Relaxed structures from a DFT study of Na on Y's site in YAl3N4 (Cm)

They can include metastable forms and reference structures, such as a clean host or a free molecule. Learned potentials proposed many of the starting structures, and made any amorphous part.

A periodic cell (Al27N36NaY8, charge +4), relaxed in DD-RSH-CAM:
72
Lattice="0 -9.8123 0 9.1326 0 5.0285 -8.6343 -4.9061 5.0669" pbc="T T T"
Y 0.086 -2.696 0.068
Y 0.057 -6.473 0.183
N -0.755 -9.935 0.687
N -0.215 -8.778 1.083
N 0.037 -4.551 1.191
Al 1.796 -8.379 1.928
Al 1.75 -4.886 1.961
Al 2.536 -1.651 2.292
Al -1.355 -4.825 2.407
Al -1.468 -8.272 2.541
Al -1.735 -11.427 2.693
N -1.144 -6.566 3.268
N 4.983 -4.929 3.518
N -1.287 -3.22 3.484
N 4.663 -1.653 3.519
N -1.335 -9.861 3.559
N 1.256 -8.281 3.732
N 4.999 -8.309 3.655
N 1.332 -1.642 3.743
N 1.281 -4.933 3.817
N -4.652 -6.572 4.019
N -4.757 -3.312 3.997
N 7.323 -3.155 4.038
N -4.747 -9.903 4.069
N 7.171 -6.607 4.138
Al 0.472 -6.627 4.235
Al 0.45 -3.269 4.272
Al 0.383 -9.841 4.376
Al -5.726 -11.526 4.456
Al -5.543 -8.216 4.513
Al -5.629 -4.976 4.493
Al 6.49 -4.794 4.683
Al 6.244 -1.76 4.71
Y 3.17 -8.226 4.947
Y 3.26 -4.976 4.901
N 7.334 -9.896 4.988
Al 6.331 -8.162 4.958
Y -2.657 -6.583 4.992
Y -2.829 -13.144 5.149
Y 3.112 -11.469 5.195
Y -2.829 -9.892 5.245
N -6.47 -11.568 6.248
N 0.256 -6.661 6.294
N 3.381 -6.591 6.295
N 3.422 -3.398 6.308
N 0.331 -3.33 6.336
N -2.263 -11.566 6.447
N 0.208 -9.795 6.425
N 3.304 -9.765 6.416
N -2.466 -8.157 6.405
N -2.317 -4.986 6.481
Al -0.498 -5 6.48
N -5.711 -8.223 6.555
N -5.618 -4.922 6.558
N 6.033 -4.908 6.601
N 5.872 -1.706 6.64
N 5.929 -8.207 6.782
Al -0.49 -11.479 6.952
Al -0.753 -8.173 7.114
Al 4.994 -6.536 7.194
Al 5 -3.373 7.206
Al 4.909 -9.812 7.275
Al 1.841 -9.785 7.538
Al 1.951 -6.567 7.468
Al 2.061 -3.412 7.485
Al -3.839 -8.242 7.607
Al -3.805 -4.911 7.615
Al -3.027 -11.531 8.074
N 1.775 -11.534 8.374
N 1.917 -5.004 8.495
N 1.921 -8.171 8.559
Na 0.025 -13.629 8.791

A periodic cell (Al27N36NaY8, charge +3, net moment 1 μB), relaxed in DD-RSH-CAM:
72
Lattice="0 -9.8123 0 9.1326 0 5.0285 -8.6343 -4.9061 5.0669" pbc="T T T"
Y 0.06 -2.691 0.067
Y 0.047 -6.517 0.195
N -0.843 -10.06 0.838
N -0.224 -8.798 1.164
N 2.155 -6.679 1.194
N 0.047 -4.572 1.152
Al 1.719 -8.412 1.934
Al 1.744 -4.897 1.949
Al 2.553 -1.65 2.315
Al -1.338 -4.789 2.379
Al -1.66 -11.275 2.543
Al -1.449 -8.263 2.539
N -1.14 -6.527 3.264
N -1.226 -3.122 3.363
N 4.974 -4.95 3.513
N 4.644 -1.651 3.477
N -1.346 -9.811 3.627
N 5.003 -8.334 3.644
N 1.252 -8.263 3.774
N 1.28 -4.912 3.81
N 1.36 -1.61 3.78
N -4.641 -6.58 4.011
N -4.717 -3.306 4.009
N 7.3 -3.169 4.036
N -4.767 -9.9 4.069
N 7.191 -6.63 4.086
Al 0.466 -6.602 4.248
Al 0.458 -3.235 4.254
Al 0.371 -9.821 4.433
Al -5.724 -11.538 4.471
Al -5.55 -8.211 4.514
Al -5.597 -4.969 4.494
Al 6.488 -4.805 4.667
Al 6.236 -1.73 4.687
N 7.311 -9.959 4.915
Al 6.37 -8.257 4.929
Y 3.185 -8.222 4.933
Y 3.253 -4.965 4.9
Y -2.648 -6.606 4.976
Y -2.738 -3.302 5.052
Y 3.155 -11.448 5.202
Y -2.852 -9.905 5.251
N 0.234 -6.643 6.324
N 3.383 -6.587 6.281
N 3.418 -3.389 6.307
N -2.281 -11.585 6.443
N 3.282 -9.742 6.425
N -2.475 -8.167 6.41
N -2.353 -4.971 6.413
N 0.305 -3.331 6.355
N 0.186 -9.805 6.479
Al -0.539 -4.987 6.539
N 5.828 -11.495 6.633
N -5.716 -8.228 6.562
N -5.643 -4.927 6.555
N 6.036 -4.9 6.587
N 5.934 -8.199 6.764
Al -0.526 -11.497 7.045
Al -0.769 -8.181 7.132
Al 5.004 -6.542 7.177
Al 5.006 -3.347 7.2
Al 4.9 -9.802 7.271
Al 1.959 -6.569 7.462
Al 2.035 -3.404 7.456
Al 1.828 -9.784 7.557
Al -3.849 -8.252 7.601
Al -3.826 -4.895 7.562
Al -3.043 -11.563 8.069
N 1.784 -11.545 8.387
N 1.991 -5.004 8.461
N 1.918 -8.156 8.565
Na 0.184 -13.764 8.973
